Relaxed crystal structures

Y2Br3 (C2/m), relaxed in r2SCAN+rVV10:
{"group": "C2/m", "cell": {"a": 16.247, "b": 3.907, "c": 10.637, "beta": 119.17}, "sites": [["Y", "4i", 0.0822, 0, 0.4519], ["Y", "4i", 0.3657, 0, 0.2126], ["Br", "4i", 0.1589, 0, 0.0111], ["Br", "4i", 0.2731, 0, 0.3814], ["Br", "4i", 0.4527, 0, 0.7692]]}

ZrBr4 (P2/c), relaxed in r2SCAN+rVV10:
{"group": "P2/c", "cell": {"a": 6.675, "b": 7.764, "c": 6.549, "beta": 108.83}, "sites": [["Zr", "2e", 0, 0.1627, 0.25], ["Br", "4g", 0.2342, 0.1122, -0.0042], ["Br", "4g", 0.7427, 0.3677, 0.0145]]}

Se2Br2 (Aea2), relaxed in r2SCAN+rVV10:
{"group": "Aea2", "cell": {"a": 6.772, "b": 14.042, "c": 5.382}, "sites": [["Se", "8b", 0.0875, 0.0676, 0], ["Br", "8b", 0.9429, 0.164, 0.3174]]}

Br2O3 (P-1), relaxed in r2SCAN+rVV10:
{"group": "P-1", "cell": {"a": 4.519, "b": 4.313, "c": 9.896, "alpha": 94.86, "beta": 98.06, "gamma": 78.28}, "sites": [["Br", "2i", 0.7665, 0.2861, 0.1364], ["Br", "2i", 0.2484, 0.2, 0.3994], ["O", "2i", 0.1157, 1.2349, 0.1043], ["O", "2i", 0.6165, 0.6619, 0.1416], ["O", "2i", 0.8526, 1.2158, 0.3364]]}

BrF (Cmc21), relaxed in r2SCAN+rVV10:
{"group": "Cmc2_1", "cell": {"a": 6.29, "b": 4.084, "c": 6.842}, "sites": [["Br", "4a", 0, 0.0169, 0.213], ["F", "4a", 0, 0.2661, -0.0212]]}

BrF (P212121), relaxed in r2SCAN+rVV10:
{"group": "P2_12_12_1", "cell": {"a": 6.696, "b": 6.78, "c": 7.722}, "sites": [["Br", "4a", 0.1001, 0.0197, 0.4937], ["Br", "4a", 0.1611, 0.4355, 0.8142], ["F", "4a", 0.0975, 0.6762, 0.1425], ["F", "4a", 0.2139, 0.1116, 0.1269]]}

Br3F5 (Cm), relaxed in r2SCAN+rVV10:
{"group": "Cm", "cell": {"a": 8.058, "b": 5.831, "c": 6.046, "beta": 94.94}, "sites": [["Br", "2a", 0, 0, 0], ["Br", "2a", 0.2585, 0, 0.8653], ["Br", "2a", 0.6113, 0, 0.367], ["F", "2a", 0.1707, 0, 0.5773], ["F", "2a", 0.356, 0, 0.1889], ["F", "2a", 0.5368, 0, 0.6495], ["F", "2a", 0.7096, 0, 0.0899], ["F", "2a", 0.8171, 0, 0.496]]}

Sc2Br3 (C2/m), relaxed in r2SCAN:
{"group": "C2/m", "cell": {"a": 17.241, "b": 3.653, "c": 9.997, "beta": 109.82}, "sites": [["Sc", "4i", 0.0784, 0, 0.4678], ["Sc", "4i", 0.4244, 0, 0.2544], ["Br", "4i", 0.1363, 0, -0.0535], ["Br", "4i", 0.3057, 0, 0.3692], ["Br", "4i", 0.4208, 0, 0.7406]]}

Te2Br (C2/m), relaxed in r2SCAN+rVV10:
{"group": "C2/m", "cell": {"a": 13.765, "b": 4.039, "c": 8.559, "beta": 119.83}, "sites": [["Te", "4i", 0.9457, 0, 0.8073], ["Te", "4i", 0.5787, 0, 0.7652], ["Br", "4i", 0.1965, 0, 0.663]]}

Se2Br (Pnma), relaxed in r2SCAN+rVV10:
{"group": "Pnma", "cell": {"a": 14.356, "b": 3.624, "c": 12.413}, "sites": [["Se", "4c", 0.0796, 0.25, 0.2344], ["Se", "4c", 0.2262, 0.25, 0.5683], ["Se", "4c", 0.3138, 0.25, 0.1979], ["Se", "4c", 0.4035, 0.25, 0.5959], ["Br", "4c", 0.15, 0.25, 0.8605], ["Br", "4c", 0.4436, 0.25, 0.8936]]}

Se2Br (C2), relaxed in r2SCAN+rVV10:
{"group": "C2", "cell": {"a": 13.033, "b": 3.812, "c": 7.687, "beta": 114.27}, "sites": [["Se", "4c", 0.957, 0, 0.8268], ["Se", "4c", 0.5728, 0.0936, 0.7639], ["Br", "4c", 0.195, -0.0236, 0.6675]]}

Se2Br (C2/m), relaxed in r2SCAN+rVV10:
{"group": "C2/m", "cell": {"a": 13.121, "b": 3.648, "c": 7.642, "beta": 114.26}, "sites": [["Se", "4i", 0.9536, 0, 0.8255], ["Se", "4i", 0.5676, 0, 0.7624], ["Br", "4i", 0.1886, 0, 0.6609]]}

Sc2CBr2 (P-3m1), relaxed in r2SCAN:
{"group": "P-3m1", "cell": {"a": 3.517, "c": 9.65}, "sites": [["C", "1a", 0, 0, 0], ["Sc", "2d", "1/3", "2/3", 0.1255], ["Br", "2d", "2/3", "1/3", 0.3149]]}

Sc2Br3 (C2/m), relaxed in r2SCAN+rVV10:
{"group": "C2/m", "cell": {"a": 16.685, "b": 3.637, "c": 9.739, "beta": 109.72}, "sites": [["Sc", "4i", 0.0808, 0, 0.4659], ["Sc", "4i", 0.4218, 0, 0.2496], ["Br", "4i", 0.1402, 0, -0.0436], ["Br", "4i", 0.2995, 0, 0.3674], ["Br", "4i", 0.4194, 0, 0.748]]}
